Relaxed structures from a DFT study of the aqueous equilibrium [AsCl2(OH)] + H2O ⇌ [AsCl2(OH)2]⁻ + H⁺

They can include metastable forms and fragments. Learned potentials proposed many of the starting structures.

A dissolved species (1 As, 2 Cl, 1 H and 1 O atoms, singlet), relaxed in B3LYP-D4 in a continuum of water:
5
pbc="F F F"
As 0.629 -0.375 0.408
Cl 1.313 0.238 -1.669
Cl 0.648 1.676 1.3
O -1.139 -0.326 0.111
H -1.452 -1.213 -0.15

A dissolved species with 12 outer waters (1 As, 2 Cl, 25 H and 13 O atoms, singlet), relaxed in B3LYP-D4 in a continuum of water:
41
pbc="F F F"
As 3.716 -0.31 0.475
Cl 4.511 0.474 -1.476
Cl 3.42 1.705 1.492
O 2.071 -0.52 -0.155
H 1.395 -0.848 0.554
O 0.477 1.493 -1.218
H 0.696 1.624 -2.174
H 1.109 0.817 -0.889
O 0.234 -1.268 1.455
H 0.508 -1.63 2.335
H -0.285 -0.447 1.67
O -1.434 0.169 -4.275
H -1.661 0.062 -3.318
H -1.247 -0.729 -4.591
O -0.955 -2.438 -0.795
H -0.181 -2.433 -1.403
H -0.579 -2.151 0.066
O 0.842 1.682 -3.928
H 1.619 1.175 -4.209
H 0.066 1.107 -4.147
O -3.442 0.76 0.584
H -4.024 0.013 0.792
H -2.945 0.483 -0.228
O -1.861 0.052 -1.545
H -1.596 -0.869 -1.292
H -1.05 0.591 -1.368
O -0.074 3.137 0.868
H 0.751 3.473 1.249
H 0.197 2.642 0.055
O -0.607 0.243 4.707
H -1.425 0.072 5.197
H -0.897 0.543 3.81
O -1.173 0.952 2.123
H -0.753 1.766 1.75
H -2.045 0.878 1.663
O 0.883 -1.958 4.02
H 0.467 -2.77 4.349
H 0.328 -1.219 4.375
O 1.313 -2.03 -2.391
H 1.909 -2.783 -2.521
H 1.719 -1.509 -1.665

A dissolved species with 12 outer waters (1 As, 2 Cl, 27 H and 14 O atoms, singlet), relaxed in B3LYP-D4 in a continuum of water:
44
pbc="F F F"
As 2.427 0.045 -0.305
Cl 2.161 0.658 -2.554
Cl 2.313 2.19 0.431
O 0.694 -0.372 -0.193
H 0.458 -0.972 0.592
O 2.62 -0.442 2.137
H 1.81 -0.148 2.622
H 2.598 -1.43 2.17
O 2.225 -3.161 2.034
H 2.298 -3.655 2.864
H 1.273 -2.914 1.959
O -0.978 2.429 2.376
H -1.871 2.562 2.728
H -1.105 2.219 1.416
O -1.198 -1.541 -1.924
H -1.821 -0.801 -2.114
H -0.46 -1.116 -1.436
O -1.85 2.429 -4.08
H -2.323 1.811 -3.473
H -2.503 3.106 -4.311
O 0.247 0.229 3.386
H -0.213 1.049 3.063
H 0.211 0.264 4.353
O -2.828 0.686 -2.179
H -2.373 1.082 -1.391
H -3.764 0.608 -1.941
O -0.174 -1.908 1.731
H -0.262 -1.231 2.44
H -1.073 -2.133 1.384
O -0.062 -2.445 -4.283
H -0.515 -3.27 -4.511
H -0.494 -2.145 -3.448
O -2.424 -2.578 0.35
H -3.217 -2.042 0.503
H -2.052 -2.245 -0.504
O 5.028 0.75 2.781
H 4.168 0.306 2.595
H 5.424 0.23 3.495
O -0.007 3.242 -2.184
H -0.63 3.019 -2.918
H 0.761 2.664 -2.333
O -1.196 1.691 -0.246
H -0.556 0.944 -0.212
H -0.77 2.335 -0.867

A dissolved species (1 As, 2 Cl, 2 H and 2 O atoms, charge -1, singlet), relaxed in B3LYP-D4 in a continuum of water:
7
pbc="F F F"
As -0.444 -0.693 0.22
Cl 1.269 -0.803 -1.887
Cl -1.834 -0.246 2.091
O -1.082 0.815 -0.593
O 0.973 0.041 1.113
H -0.61 0.887 -1.442
H 1.729 0 0.499

A dissolved species (1 As, 2 Cl and 1 O atoms, charge -1, singlet), relaxed in B3LYP-D4 in a continuum of water:
4
pbc="F F F"
As 0.764 0.138 0.136
Cl -0.94 1.8 -0.071
Cl -0.116 -1.277 -1.578
O 0.292 -0.661 1.512

A dissolved species (1 As, 2 Cl, 2 H and 2 O atoms, charge -1, singlet), relaxed in B3LYP-D4 in a continuum of water:
7
pbc="F F F"
As 0.633 -0.056 0.459
Cl -0.797 0.869 2.319
Cl 1.858 -0.956 -1.554
O -0.708 -1.257 0.128
O 0.052 1.316 -0.603
H -0.576 1.848 -0.084
H -0.461 -1.764 -0.666
